Relaxed surfaces of Sc2Pt2GeTe (I-42d)

Miller indices refer to the conventional cell with roughly a = 6.2 Å, c = 12.4 Å. A slab's termination, or an adsorbate's site, needn't be the most stable one. Unless it was free, the lattice is the bulk crystal's, which may come from another functional.

A (101) slab (8 Ge, 16 Pt, 16 Sc and 8 Te atoms), relaxed in r2SCAN:
48
Lattice="6.2743 0 0 0 14.0137 0 0 0 26.1206" pbc="T T F"
Te 3.312 8.245 7.913
Pt 1.528 10.342 7.893
Te 0.088 1.484 8.047
Sc 0.04 8.395 8.364
Sc 3.349 1.704 8.484
Pt 1.483 6.211 9.068
Pt 4.647 13.383 9.108
Ge 3.106 4.219 9.549
Sc 6.17 4.169 9.517
Ge 6.195 11.304 9.5
Sc 3.189 11.259 9.617
Pt 4.81 9.095 10.306
Pt 1.649 2.108 10.357
Sc 3.134 6.959 10.848
Sc 0.003 13.988 10.915
Ge 3.079 0.012 10.993
Ge 6.22 6.959 10.96
Pt 4.698 4.953 11.561
Pt 1.561 11.973 11.575
Sc 6.268 9.764 12.323
Sc 3.124 2.761 12.371
Te 6.226 2.796 12.389
Te 3.104 9.796 12.361
Pt 1.445 7.689 13.028
Pt 4.582 0.698 13.093
Te 3.088 5.592 13.732
Sc 6.261 5.626 13.749
Sc 3.131 12.637 13.798
Te 6.241 12.605 13.76
Pt 4.698 10.429 14.545
Pt 1.561 3.435 14.559
Ge 6.216 8.375 15.127
Ge 3.083 1.429 15.161
Sc 3.14 8.413 15.205
Sc 6.271 1.428 15.273
Pt 4.786 6.279 15.764
Pt 1.673 13.306 15.815
Sc 0.052 11.142 16.503
Sc 3.033 4.218 16.604
Ge 6.243 4.168 16.571
Ge 3.057 11.097 16.621
Pt 1.509 9.018 17.013
Pt 4.62 2.177 17.053
Sc 0.212 6.683 17.637
Sc 3.177 14.006 17.756
Te 3.225 6.904 18.074
Te 0.175 0.142 18.207
Pt 4.665 12.059 18.227

A (101) slab (4 Ge, 8 Pt, 8 Sc and 4 Te atoms), relaxed in r2SCAN with the first 9 atoms held:
24
Lattice="6.2743 0 0 -3.1371 7.0068 0 0 0 25.4193" pbc="T T F"
Sc 3.137 6.941 10.928
Ge 0 6.999 10.956
Pt -1.569 4.943 11.563
Sc 3.137 2.736 12.33
Te 0 2.793 12.359
Pt 4.6 0.69 13.06
Te 3.137 5.594 13.762
Sc 0 5.652 13.79
Pt 1.569 3.444 14.558
Te 0.189 1.244 7.894
Pt 4.689 3.339 7.859
Sc 3.176 1.416 8.344
Pt 1.557 6.304 9.076
Ge 3.093 4.265 9.499
Sc 0.056 4.22 9.607
Pt 1.681 2.075 10.306
Sc -0.003 1.445 15.241
Ge 3.089 1.416 15.157
Pt -1.466 6.312 15.799
Ge -0.025 4.173 16.588
Sc 3.064 4.208 16.6
Pt 4.631 2.135 17.036
Sc 0.266 6.729 17.631
Te -3.046 6.944 18.07

A (100) slab (8 Ge, 16 Pt, 16 Sc and 8 Te atoms), relaxed in r2SCAN:
48
Lattice="6.2743 0 0 0 12.5306 0 0 0 27.4486" pbc="T T F"
Pt 1.608 7.648 7.918
Pt 4.759 10.917 7.919
Te 2.996 0.273 8.76
Te 0.055 3.134 8.86
Ge 0.032 9.309 8.933
Ge 3.24 6.158 9.046
Sc 6.124 6.19 9.045
Sc 3.098 9.302 9.077
Sc 3.302 3.394 9.154
Sc 6.262 12.521 9.165
Pt 4.73 7.833 10.542
Pt 1.437 10.963 10.608
Pt 4.692 1.594 10.728
Pt 1.673 4.681 10.672
Sc 3.119 0.066 12.08
Sc 6.272 3.082 12.134
Sc 0.011 9.459 12.138
Ge 6.263 0.016 12.169
Ge 3.137 3.144 12.194
Sc 3.137 6.211 12.174
Te 0.002 6.259 12.187
Te 3.14 9.404 12.168
Pt 1.573 1.564 13.595
Pt 4.607 4.708 13.745
Pt 4.804 10.973 13.703
Pt 1.564 7.83 13.854
Te 6.272 3.139 15.28
Sc 3.126 3.194 15.311
Ge 3.149 6.281 15.279
Sc 3.139 9.347 15.315
Ge 0 9.409 15.255
Sc 0 12.477 15.275
Te 3.135 12.525 15.262
Sc 0.018 6.331 15.369
Pt 4.719 7.859 16.72
Pt 1.7 4.698 16.841
Pt 1.464 10.946 16.777
Pt 4.681 1.568 16.906
Sc 3.15 6.256 18.284
Sc 6.11 9.659 18.295
Sc 0.039 3.036 18.371
Ge 6.172 12.423 18.403
Sc 3.288 12.456 18.404
Ge 3.106 3.044 18.516
Te 3.082 9.4 18.588
Te 0.141 6.538 18.689
Pt 1.529 1.383 19.53
Pt 4.652 4.651 19.53

A (112) slab (6 Ge, 12 Pt, 12 Sc and 6 Te atoms), relaxed in r2SCAN with the first 12 atoms held:
36
Lattice="7.6771 0 0 0 8.8732 0 0 0 23.9889" pbc="T T F"
Sc 0.045 0 11.145
Sc 3.884 2.218 11.145
Sc 7.617 4.437 11.071
Sc 3.779 6.655 11.071
Pt 5.153 4.362 11.952
Pt 1.314 6.73 11.952
Pt 5.066 0.075 12.074
Pt 1.228 2.143 12.074
Ge 2.549 0 12.918
Ge 6.388 2.218 12.918
Te 2.549 4.437 12.918
Te 6.388 6.655 12.918
Sc 6.372 2.271 7.576
Sc 2.583 4.465 7.629
Sc 6.422 6.626 7.629
Sc 2.533 8.821 7.576
Pt 3.888 2.284 8.316
Pt 0.05 8.807 8.316
Pt 7.63 4.51 8.416
Pt 3.791 6.582 8.416
Te 1.29 2.221 9.306
Ge 5.116 4.44 9.263
Ge 1.278 6.652 9.263
Te 5.129 8.87 9.306
Sc 5.105 0.063 14.758
Sc 1.267 2.156 14.758
Sc 5.038 4.341 14.767
Sc 1.2 6.75 14.767
Pt 6.459 2.304 15.541
Pt 2.62 8.788 15.541
Pt 2.398 4.578 15.67
Pt 6.236 6.514 15.67
Ge 7.624 4.463 16.133
Ge 3.785 6.629 16.133
Te 3.783 2.259 16.596
Te 7.622 8.832 16.596

A (001) slab (4 Ge, 8 Pt, 8 Sc and 4 Te atoms), relaxed in r2SCAN:
24
Lattice="6.2743 0 0 0 6.2743 0 0 0 27.4306" pbc="T T F"
Pt 1.428 4.924 7.983
Te 3.203 3.079 8.838
Sc 3.277 0.096 9.038
Ge 6.135 0.168 9.008
Sc 6.232 3.057 9.13
Pt 1.5 1.583 10.635
Pt 4.815 4.708 10.622
Sc 0.02 6.273 12.09
Te 3.15 0.004 12.16
Ge 0.012 3.14 12.166
Sc 3.157 3.144 12.182
Pt 4.72 1.679 13.712
Pt 1.583 4.595 13.718
Sc 0.02 3.13 15.249
Sc 3.157 0.001 15.34
Ge 3.149 3.135 15.265
Te 0.013 6.271 15.271
Pt 1.678 1.566 16.809
Pt 4.638 4.691 16.796
Sc 3.095 3.218 18.301
Ge 2.998 6.106 18.422
Sc 0.14 6.178 18.393
Te 0.066 3.195 18.592
Pt 4.565 1.351 19.448

A (103) slab (12 Ge, 24 Pt, 24 Sc and 12 Te atoms), relaxed in r2SCAN:
72
Lattice="6.2743 0 0 0 22.6123 0 0 0 25.3307" pbc="T T F"
Pt 5.061 10.506 7.595
Ge 0.246 12.431 7.741
Sc 3.124 12.209 7.993
Sc 0.222 0.726 8.142
Ge 2.976 0.724 8.147
Pt 4.678 14.258 8.503
Pt 1.505 2.907 8.568
Te 3.187 5.199 8.61
Te 0.049 16.584 8.575
Sc 6.259 5.113 8.887
Sc 3.118 16.463 8.868
Pt 1.423 7.274 9.416
Pt 4.504 18.643 9.367
Te 3.117 9.468 9.467
Te 6.252 20.781 9.54
Sc 6.251 9.557 9.633
Sc 3.002 20.925 9.578
Pt 4.75 0.496 10.078
Pt 1.604 11.813 10.057
Sc 0.025 13.896 10.405
Sc 3.176 2.575 10.462
Ge 6.252 2.571 10.548
Ge 3.119 13.912 10.493
Pt 1.672 16.079 10.948
Pt 4.823 4.743 10.982
Sc 6.262 18.272 11.348
Ge 6.184 6.936 11.381
Sc 3.139 6.951 11.38
Ge 3.036 18.27 11.359
Pt 4.686 9.02 11.861
Pt 1.544 20.318 11.908
Sc 3.149 11.303 12.234
Te 6.248 11.296 12.225
Sc 0.006 22.607 12.279
Te 3.103 22.584 12.266
Pt 4.591 13.471 12.635
Pt 1.454 2.153 12.696
Sc 0.012 4.32 13.096
Te 3.111 4.328 13.106
Sc 3.143 15.629 13.051
Te 6.24 15.652 13.065
Pt 4.681 17.918 13.423
Pt 1.548 6.604 13.47
Ge 3.046 8.688 13.949
Sc 0.002 8.672 13.95
Sc 3.124 19.964 13.983
Ge 6.173 19.966 13.972
Pt 1.685 10.88 14.349
Pt 4.809 22.157 14.383
Ge 6.257 1.712 14.838
Ge 3.115 13.053 14.783
Sc 3.162 1.727 14.926
Sc 0.039 13.049 14.869
Pt 4.741 3.811 15.274
Pt 1.612 15.128 15.253
Sc 3.114 6.067 15.697
Sc 6.139 17.311 15.752
Te 3.115 17.455 15.791
Te 6.255 6.155 15.863
Pt 4.56 8.35 15.915
Pt 1.367 19.593 15.964
Sc 3.122 10.511 16.443
Sc 6.255 21.773 16.463
Te 0.05 10.425 16.72
Pt 1.541 1.365 16.828
Pt 4.643 12.717 16.763
Te 3.187 21.652 16.756
Sc 3.359 14.898 17.188
Ge 6.113 14.899 17.184
Sc 6.261 3.414 17.337
Ge 3.383 3.193 17.59
Pt 1.924 5.118 17.736

A (213) slab (10 Ge, 20 Pt, 20 Sc and 10 Te atoms), relaxed in r2SCAN with the first 23 atoms held:
60
Lattice="7.6771 0 0 2.5639 13.7935 0 0 0 27.0924" pbc="T T F"
Ge 2.549 6.661 11.49
Sc 3.779 13.568 11.454
Pt 5.153 11.123 11.703
Sc 5.158 1.895 12.108
Ge 6.388 8.802 12.073
Pt 8.991 13.409 12.324
Sc 1.32 4.036 12.691
Te 2.549 10.942 12.655
Pt 2.502 1.724 13.025
Sc 5.053 6.196 13.201
Te 6.388 13.083 13.237
Pt 6.341 3.719 13.568
Ge 7.662 1.43 13.819
Sc 8.892 8.336 13.784
Pt 2.589 5.892 14.032
Ge 3.824 3.57 14.402
Sc 5.158 10.457 14.438
Pt 6.428 8.177 14.654
Te 7.662 5.711 14.984
Sc 8.997 12.598 15.02
Pt 2.502 10.286 15.354
Sc 2.49 0.964 15.531
Te 3.824 7.851 15.566
Sc 2.689 12.128 8.016
Sc 3.81 0.66 8.237
Te 8.958 9.611 8.484
Pt 7.659 12.229 8.527
Sc 7.627 2.832 8.64
Pt 1.195 0.453 8.9
Ge 5.139 11.878 9.169
Sc 3.793 5.076 9.262
Pt 5.148 2.608 9.375
Ge 6.382 0.291 9.718
Sc 7.69 7.177 9.793
Pt 1.304 4.886 9.982
Sc 3.889 9.286 10.225
Te 2.542 2.426 10.341
Pt 5.064 7.014 10.657
Te 6.398 4.553 10.925
Sc 7.626 11.359 10.888
Pt 8.919 8.931 11.279
Pt 6.35 12.273 15.835
Ge 7.705 10.004 16.116
Sc 6.368 3.035 16.171
Pt 7.711 0.652 16.348
Ge 3.824 12.198 16.566
Sc 2.488 5.141 16.76
Pt 3.867 2.954 16.925
Te 5.067 0.436 17.438
Sc 6.296 7.431 17.397
Pt 7.508 5.138 17.653
Sc 2.531 9.522 17.899
Te 1.218 2.643 17.951
Ge 5.063 4.852 18.109
Pt 3.682 6.988 18.179
Sc 6.369 11.593 18.295
Pt 7.671 9.21 18.555
Ge 8.901 6.993 18.709
Pt 3.914 11.473 18.889
Te 5.103 9.105 19.763

A (102) slab (10 Ge, 20 Pt, 20 Sc and 10 Te atoms), relaxed in r2SCAN with the first 24 atoms held:
60
Lattice="6.2743 0 0 0 17.7337 0 0 0 25.9835" pbc="T T F"
Sc 0 6.589 11.838
Pt 1.569 8.926 11.808
Sc 0 11.022 11.838
Sc 0 2.246 11.929
Te 3.137 2.201 11.883
Pt 1.462 4.418 11.883
Te 3.137 6.634 11.883
Ge 3.137 11.068 11.883
Pt 1.675 13.284 11.883
Sc 0 15.546 11.929
Ge 3.137 15.501 11.883
Pt 1.569 17.643 11.958
Pt 4.706 15.573 14.025
Pt 4.812 2.198 14.1
Ge 0 4.414 14.1
Sc 3.137 4.46 14.146
Te 0 8.848 14.1
Sc 3.137 8.893 14.146
Pt 4.6 11.065 14.1
Sc 3.137 13.236 14.055
Te 0 13.281 14.1
Ge 0 17.715 14.1
Sc 3.137 17.669 14.055
Pt 4.706 6.556 14.175
Ge 3.418 2.478 7.27
Te 3.279 6.814 7.354
Pt 1.951 0.568 7.491
Sc 0.041 2.338 7.562
Pt 1.604 4.45 7.68
Sc 0.29 6.856 7.853
Te 0.07 13.254 9.492
Te 0.02 17.632 9.528
Sc 3.192 4.413 9.614
Sc 3.071 8.86 9.633
Sc 3.154 0.008 9.669
Pt 4.78 2.306 9.656
Ge 0.015 4.458 9.681
Pt 4.827 6.632 9.72
Ge 6.264 8.905 9.668
Sc 3.149 13.247 9.797
Pt 4.652 10.96 9.865
Pt 4.616 15.455 9.883
Pt 1.438 0.003 16.128
Pt 1.535 4.461 16.103
Sc 6.266 2.212 16.196
Ge 3.088 6.539 16.347
Sc 0.067 6.637 16.262
Pt 1.718 8.885 16.288
Ge 3.159 11.099 16.295
Pt 1.657 13.214 16.34
Sc 0.086 11.088 16.373
Sc 6.193 15.464 16.395
Te 3.16 15.603 16.398
Te 3.197 2.192 16.5
Pt 4.686 6.908 18.189
Pt 4.721 11.169 18.299
Sc 3.412 13.376 18.277
Ge 6.181 13.388 18.289
Sc 3.229 8.932 18.353
Te 0.21 8.923 18.8
